Relaxed structures: P63/mmc Mg(0001) on P4/mmm MnPt(110)

7 cells of Mg(0001) on 4 of MnPt(110), with [1-540] along [1-10]; the film is strained by +1.4% and −3.9% in the plane and +0.6% along its normal. The learned potential PET-MAD placed the film on the substrate, for up to three pairs of terminations. DFT then relaxed up to 6 Å on each side of the interface, with the rest of the substrate held and the rest of the film rigid, and the same atoms of each slab alone.

The interface (Mg35Mn24Pt24), relaxed in r2SCAN+rVV10:
83
Lattice="0 7.9918 0 -7.2976 -3.9959 0 0 0 35.84" pbc="T T F"
Mn -3.649 -1.998 6.609
Pt -5.473 0 6.609
Pt -1.824 0 6.609
Mn -3.649 1.998 6.609
Mn 0 1.998 6.609
Pt -5.473 3.996 6.609
Pt -1.824 3.996 6.609
Mn 0 5.994 6.609
Pt -5.473 -1.998 8.607
Mn -3.649 0 8.607
Mn 0 0 8.607
Pt -5.473 1.998 8.607
Pt -1.824 1.998 8.607
Mn -3.649 3.996 8.607
Mn 0 3.996 8.607
Pt -1.824 5.994 8.607
Mn -3.649 -1.998 10.604
Pt -5.473 0 10.604
Pt -1.824 0 10.604
Mn -3.649 1.998 10.604
Mn 0 1.998 10.604
Pt -5.473 3.996 10.604
Pt -1.824 3.996 10.604
Mn 0 5.994 10.604
Pt -5.475 -2 12.606
Mn -3.648 -0.003 12.601
Mn -0.001 0 12.604
Pt -5.473 1.999 12.598
Pt -1.824 1.997 12.599
Mn -3.649 4 12.601
Mn 0 3.997 12.597
Pt -1.824 5.997 12.606
Mn -3.652 -1.998 14.644
Pt -5.478 0.001 14.586
Pt -1.829 0.005 14.602
Mn -7.289 2.001 14.633
Mn -3.645 1.999 14.617
Mn -0.01 1.996 14.634
Pt -5.473 3.991 14.598
Pt -1.818 3.997 14.584
Mn -3.639 4.024 16.544
Pt -5.514 -2.001 16.642
Mn -7.29 0.003 16.574
Mn -3.662 -0.031 16.554
Mn -0.006 0.001 16.572
Pt -5.435 1.984 16.643
Pt -1.791 5.988 16.637
Pt -1.851 2.02 16.655
Mg -5.528 -0.286 18.748
Mg -3.651 1.965 18.712
Mg -1.774 4.223 18.726
Mg -0.402 1.612 18.829
Mg -6.922 2.332 18.783
Mg -2.45 -0.81 18.903
Mg -4.882 4.742 18.896
Mg -0.843 -0.445 21.439
Mg -4.014 0.116 21.424
Mg -7.19 0.636 21.367
Mg -1.971 2.383 21.443
Mg -5.085 2.932 21.432
Mg -2.991 5.249 21.448
Mg -6.093 -2.157 21.51
Mg -2.583 -0.949 24.051
Mg -5.71 -0.379 24.051
Mg -0.498 1.334 24.051
Mg -3.625 1.905 24.051
Mg -6.753 2.476 24.051
Mg -1.54 4.188 24.051
Mg -4.668 4.759 24.051
Mg -6.09 -2.157 26.659
Mg -0.878 -0.444 26.659
Mg -4.005 0.127 26.659
Mg -7.133 0.697 26.659
Mg -1.92 2.41 26.659
Mg -5.048 2.981 26.659
Mg -2.963 5.264 26.659
Mg -2.581 -0.944 29.288
Mg -5.708 -0.373 29.288
Mg -0.496 1.34 29.288
Mg -3.623 1.911 29.288
Mg -6.751 2.481 29.288
Mg -1.538 4.194 29.288
Mg -4.666 4.765 29.288

The strained slab of P63/mmc Mg(0001) alone (Mg35), relaxed in r2SCAN+rVV10:
35
Lattice="0 7.9918 0 -7.2976 -3.9959 0 0 0 24" pbc="T T F"
Mg -2.591 -0.94 6.715
Mg -5.719 -0.369 6.713
Mg -0.506 1.343 6.713
Mg -3.634 1.914 6.713
Mg -6.761 2.485 6.714
Mg -1.549 4.197 6.712
Mg -4.676 4.768 6.713
Mg -6.114 -2.172 9.394
Mg -0.901 -0.46 9.395
Mg -4.029 0.111 9.394
Mg -7.157 0.682 9.394
Mg -1.944 2.394 9.394
Mg -5.071 2.965 9.394
Mg -2.986 5.249 9.394
Mg -2.592 -0.946 11.998
Mg -5.72 -0.375 11.998
Mg -0.507 1.338 11.998
Mg -3.635 1.909 11.998
Mg -6.762 2.479 11.998
Mg -1.549 4.192 11.998
Mg -4.677 4.763 11.998
Mg -6.1 -2.153 14.606
Mg -0.887 -0.441 14.606
Mg -4.015 0.13 14.606
Mg -7.142 0.701 14.606
Mg -1.929 2.414 14.606
Mg -5.057 2.985 14.606
Mg -2.972 5.268 14.606
Mg -2.59 -0.94 17.235
Mg -5.718 -0.369 17.235
Mg -0.505 1.343 17.235
Mg -3.633 1.914 17.235
Mg -6.76 2.485 17.235
Mg -1.548 4.198 17.235
Mg -4.675 4.769 17.235
